Relaxed structures from a DFT study of gaseous GeCl3(OCH2CF3); name: trichloro(2,2,2-trifluoroethoxy)germane

They can include metastable forms and fragments. An ion may have rearranged or come apart. Learned potentials proposed many of the starting structures.

The neutral form of GeCl3(OCH2CF3) (2 C, 3 Cl, 3 F, 1 Ge, 2 H and 1 O atoms, singlet), relaxed in ωB97X-D3(BJ):
12
pbc="F F F"
Ge -0.814 -0.921 -1.454
Cl -0.74 0.923 -2.49
Cl -2.724 -1.22 -0.621
Cl -0.387 -2.508 -2.771
F -0.025 -0.115 2.436
C 0.198 0.766 1.455
F -1.001 1.178 1
F 0.823 1.831 1.985
C 1.038 0.179 0.332
O 0.431 -0.962 -0.221
H 1.998 -0.123 0.755
H 1.204 0.971 -0.405

The cation of GeCl3(OCH2CF3) (2 C, 3 Cl, 3 F, 1 Ge, 2 H and 1 O atoms, charge +1, doublet), relaxed in ωB97X-D3(BJ):
12
pbc="F F F"
Ge -0.513 -1.177 -1.633
Cl 0.647 0.238 -2.635
Cl -2.537 -0.742 -1.547
Cl -0.008 -3.148 -2.004
F -0.993 0.803 2.114
C -0.152 1.268 1.242
F -0.738 1.753 0.182
F 0.715 2.09 1.754
C 0.836 -0.109 0.685
O 0.003 -0.985 0.19
H 1.238 -0.4 1.662
H 1.502 0.41 -0.012

The anion of GeCl3(OCH2CF3) (2 C, 3 Cl, 3 F, 1 Ge, 2 H and 1 O atoms, charge -1, doublet), relaxed in ωB97X-D3(BJ):
12
pbc="F F F"
Ge -1.967 0.25 1.078
Cl -1.826 -1.923 1.576
Cl -2.947 0.149 -1.084
Cl -1.679 1.303 3.124
F 2.453 -0.148 0.433
C 1.739 0.173 -0.66
F 2.279 -0.519 -1.697
F 1.962 1.477 -0.907
C 0.266 -0.161 -0.529
O -0.271 0.563 0.529
H 0.198 -1.245 -0.374
H -0.206 0.08 -1.488

The neutral form of GeCl2(OCH2CF3) (2 C, 2 Cl, 3 F, 1 Ge, 2 H and 1 O atoms, doublet), relaxed in ωB97X-D3(BJ):
11
pbc="F F F"
Ge 1.156 0.804 -1.502
Cl 1.104 -1.092 -2.526
Cl 3.112 1.659 -1.649
F -1.739 0.392 -0.54
C -1.356 0.068 0.716
F -1.48 1.169 1.465
F -2.217 -0.851 1.179
C 0.06 -0.484 0.723
O 0.979 0.459 0.235
H 0.057 -1.411 0.141
H 0.324 -0.712 1.758

The cation of GeCl2(OCH2CF3) (2 C, 2 Cl, 3 F, 1 Ge, 2 H and 1 O atoms, charge +1, singlet), relaxed in ωB97X-D3(BJ):
11
pbc="F F F"
Ge 1.245 1.088 0.337
Cl 1.568 1.251 2.361
Cl 2.735 1.612 -0.966
F -0.194 -1.285 -1.691
C -0.42 -1.133 -0.423
F 0.992 -0.863 0.142
F -0.774 -2.236 0.147
C -1.196 0.113 -0.022
O -0.381 1.249 -0.258
H -1.491 0.019 1.027
H -2.084 0.186 -0.653

The anion of GeCl2(OCH2CF3) (2 C, 2 Cl, 3 F, 1 Ge, 2 H and 1 O atoms, charge -1, singlet), relaxed in ωB97X-D3(BJ):
11
pbc="F F F"
Ge 1.537 1.225 -1.714
Cl 1.436 -0.848 -2.752
Cl 3.155 0.622 -0.164
F -2.463 0.018 0.199
C -1.356 -0.091 0.961
F -1.364 0.956 1.809
F -1.522 -1.206 1.722
C -0.08 -0.192 0.15
O 0.085 0.957 -0.606
H -0.167 -1.094 -0.469
H 0.739 -0.347 0.864
